Relaxed surfaces of Ca2Al3O7 (R3m)

Miller indices refer to the conventional cell with roughly a = 12.5 Å, c = 7.6 Å. A slab's termination, or an adsorbate's site, needn't be the most stable one. Unless it was free, the lattice is the bulk crystal's, which may come from another functional.

A (10-10) slab (18 Al, 12 Ca and 42 O atoms), relaxed in r2SCAN with the first 26 atoms held:
72
Lattice="7.7184 0 0 0 12.5176 0 0 0 25.8606" pbc="T T F"
O 4.463 2.787 11.124
O 4.463 9.73 11.124
O 4.163 0 11.52
Ca 0.853 0 11.816
Ca 5.999 4.266 11.977
Ca 5.999 8.252 11.977
O 1.59 4.522 12.125
O 1.59 7.996 12.125
Al 3.87 1.573 12.237
Al 3.87 10.944 12.237
O 2.152 1.685 12.579
O 2.152 10.833 12.579
O 7.298 2.762 13.054
Al 1.297 3.114 13.129
Ca 2.577 6.259 13.128
O 4.842 6.259 13.128
O 6.336 6.259 13.128
Al 1.297 9.404 13.129
O 7.298 9.755 13.054
O 7.036 0 13.523
O 4.725 1.812 13.75
O 4.725 10.706 13.75
Al 6.443 1.572 14.017
Al 6.443 10.946 14.017
O 1.89 3.471 14.737
O 1.89 9.046 14.737
O 7.395 3.182 7.61
O 6.704 6.11 7.772
Ca 1.386 2.141 8.197
Al 6.629 4.447 8.436
Ca 3.424 5.888 8.467
O 3.969 10.786 8.547
O 3.647 1.538 8.622
Ca 1.764 11.081 8.623
O 4.889 4.314 8.795
Al 6.334 7.297 8.88
O 4.693 7.803 9.019
O 2.322 3.844 9.35
Ca 5.06 12.514 9.392
O 0.886 0.377 9.527
Al 3.909 3.019 9.475
O 2.152 9.066 9.456
Al 3.908 9.343 9.503
O 7.514 11.875 9.673
O 1.945 6.342 10.008
O 7.283 4.656 10.124
O 7.287 8.013 10.094
Al 1.28 4.767 10.422
Al 1.305 7.896 10.407
O 1.327 6.239 15.106
O 2.135 0.189 15.36
Ca 6.346 6.065 15.392
Ca 3.215 10.772 15.468
O 6.513 1.663 15.724
Ca 3.534 1.966 15.672
Al 1.245 7.833 15.849
O 6.774 10.867 15.781
Al 1.295 4.614 15.92
O 7.235 8.008 16.185
O 7.329 4.384 16.289
Al 6.312 9.39 16.419
O 2.712 0.037 16.755
Ca 0.332 0.362 16.823
O 4.695 9.198 16.9
Al 6.659 2.884 16.996
O 4.932 3.372 17.168
O 4.663 6.314 17.156
O 2.346 4.613 17.282
Al 3.803 7.79 17.266
O 2.159 8.01 17.309
Al 3.989 4.728 17.413
O 7.621 2.012 18.084

A (11-20) slab (24 Al, 16 Ca and 56 O atoms), relaxed in r2SCAN with the first 36 atoms held:
96
Lattice="7.7184 0 0 2.5728 14.4541 0 0 0 27.5376" pbc="T T F"
Ca 3.426 4.764 11.776
Ca 8.572 11.991 11.776
O 6.736 4.616 12.032
O 4.725 6.605 11.957
O 4.163 11.843 12.032
O 9.871 13.832 11.957
O 4.725 0.549 12.084
O 2.152 7.776 12.084
Al 6.443 0.891 12.196
Al 6.443 6.337 12.197
Al 3.87 8.118 12.196
Al 3.87 13.564 12.197
Ca 3.426 1.312 13.769
O 6.736 1.608 13.769
O 2.269 3.614 13.769
O 3.763 3.614 13.769
Ca 7.723 3.614 13.769
O 7.036 6.832 13.769
Ca 8.572 8.539 13.769
O 4.163 8.835 13.769
Ca 5.15 10.841 13.769
O 7.415 10.841 13.769
O 8.909 10.841 13.769
O 4.463 14.059 13.769
Al 6.443 0.891 15.342
Al 6.443 6.337 15.34
Al 3.87 8.118 15.342
Al 3.87 13.564 15.34
O 4.725 0.549 15.453
O 6.736 4.616 15.506
O 2.152 7.776 15.453
O 4.163 11.843 15.506
O 4.725 6.605 15.581
O 9.871 13.832 15.581
Ca 3.426 4.764 15.762
Ca 8.572 11.991 15.762
Ca 3.847 12.225 7.52
O 2.654 14.261 7.514
O 9.624 11.035 7.558
O 6.209 12.575 7.567
Ca 8.416 12.947 7.565
O 2.482 13.537 8.833
Al 9.104 10.062 8.92
O 2.172 3.028 9.066
O 7.362 10.366 9.147
Al 6.291 11.74 9.076
O 4.207 0.925 9.231
O 7.267 4.138 9.181
O 9.159 8.313 9.154
O 4.694 11.083 9.245
Al 3.779 2.523 9.376
Al 1.187 4.409 9.36
Ca 0.686 1.002 9.464
Ca 6.166 8.65 9.663
O 4.675 3.642 10.28
O 1.899 5.643 10.267
O 2.095 10.737 10.422
O 6.942 12.758 10.365
Al 6.415 3.623 10.612
Al 1.322 7.34 10.569
Al 3.803 10.769 10.691
Al 6.444 14.39 10.654
O 2.158 0.144 11.027
O 7.032 2.035 10.996
O 7.321 7.288 11.012
O 4.562 9.23 11.083
O 2.158 0.144 16.51
O 7.032 2.035 16.541
O 7.321 7.288 16.526
O 4.562 9.23 16.455
Al 3.803 10.769 16.846
Al 6.415 3.623 16.925
Al 6.444 14.39 16.884
Al 1.322 7.34 16.968
O 2.095 10.737 17.116
O 6.942 12.758 17.173
O 4.675 3.642 17.257
O 1.899 5.643 17.271
Ca 6.166 8.65 17.874
Ca 0.686 1.002 18.073
Al 3.779 2.523 18.161
Al 1.187 4.409 18.178
O 4.207 0.925 18.307
O 4.694 11.083 18.293
O 7.267 4.138 18.356
O 9.159 8.313 18.384
O 7.362 10.366 18.39
O 2.172 3.028 18.472
Al 6.291 11.74 18.462
Al 9.104 10.062 18.617
O 2.482 13.537 18.705
O 9.624 11.035 19.98
Ca 3.847 12.225 20.018
O 6.209 12.575 19.97
Ca 8.416 12.947 19.973
O 2.654 14.261 20.024
